Relaxed structures: In0.3125Ga0.6875As/In0.6875Al0.25Ga0.0625As0.9375P0.0625 on InP(001)

Each layer is strained to the substrate's lattice, and an alloy is one quasirandom cell.

A superlattice of the two layers (Al5As46Ga17In26P2), relaxed in r2SCAN:
96
Lattice="8.3226 0 0 0 8.3226 0 0 0 35.0545" pbc="T T T"
In 4.141 0.012 0.743
In 0.022 4.209 0.728
Ga 4.149 4.161 0.749
In 0.023 8.283 0.771
As 6.156 4.247 2.169
As 2.172 4.173 2.257
As 6.236 8.235 2.269
As 2.09 8.315 2.359
Ga 6.22 6.219 3.627
Ga 2.098 2.101 3.673
In 6.235 2.105 3.669
Ga 2.109 6.223 3.673
As 4.187 6.236 5.031
As 8.304 6.224 4.991
As 0.096 2.09 5.112
As 4.073 2.081 5.133
Ga 0.001 4.194 6.409
Ga 4.164 4.19 6.419
Ga 0.001 8.283 6.415
Ga 4.164 8.288 6.423
As 2.081 4.263 7.725
As 6.232 0.002 7.81
As 6.244 4.16 7.779
As 2.091 8.219 7.756
In 2.097 2.098 9.185
Ga 6.228 2.103 9.181
Ga 2.095 6.221 9.163
Ga 6.232 6.222 9.165
As 0.015 6.227 10.477
As 4.15 6.154 10.546
As 8.223 2.091 10.593
As 4.261 2.181 10.663
In 0.009 4.198 12.121
Ga 4.167 4.207 12.072
In 0.009 8.282 12.073
In 4.162 8.291 12.068
As 6.129 4.279 13.542
As 2.205 4.155 13.593
As 6.246 8.208 13.601
As 2.087 0.008 13.651
Ga 2.132 2.083 15.012
In 6.212 2.091 14.983
Ga 2.116 6.238 14.972
Ga 6.208 6.236 15.012
As 0.011 6.199 16.29
As 0.095 2.117 16.383
As 4.15 6.321 16.391
As 4.087 1.984 16.502
In 4.15 4.19 17.913
In 0.007 8.291 17.861
Ga 4.147 8.275 17.89
In 0.009 4.187 17.963
As 6.145 8.221 19.341
As 2.173 8.298 19.336
As 2.106 4.156 19.498
As 6.213 4.25 19.499
In 6.172 2.027 20.89
Al 6.199 6.28 20.87
In 2.167 2.017 20.971
In 2.119 6.279 20.977
As 8.184 6.261 22.308
As 8.299 2.071 22.385
As 4.303 6.347 22.432
P 4.205 1.971 22.504
Al 4.224 0.031 23.871
In 4.221 4.134 23.873
In 8.237 4.184 23.911
In 8.249 8.309 23.917
As 2.186 8.318 25.227
As 2.085 4.166 25.354
As 6.122 0.009 25.452
As 6.206 4.16 25.582
In 2.116 2.034 26.858
Al 6.209 2.041 26.864
In 2.123 6.288 26.851
Al 6.202 6.288 26.857
As 8.221 6.285 28.239
As 8.211 2.044 28.255
As 4.277 1.98 28.366
As 4.266 6.349 28.352
In 4.221 4.174 29.799
In 8.248 4.168 29.772
Ga 4.22 8.316 29.824
In 8.258 8.321 29.876
As 2.203 0.029 31.215
As 2.071 4.138 31.238
As 6.238 4.251 31.437
As 6.107 8.242 31.408
In 2.122 6.242 32.747
In 2.172 2.09 32.839
Al 6.191 6.241 32.85
In 6.16 2.089 32.903
As 8.254 6.271 34.175
As 0.025 2.064 34.314
As 4.216 6.144 34.322
P 4.144 2.193 34.455
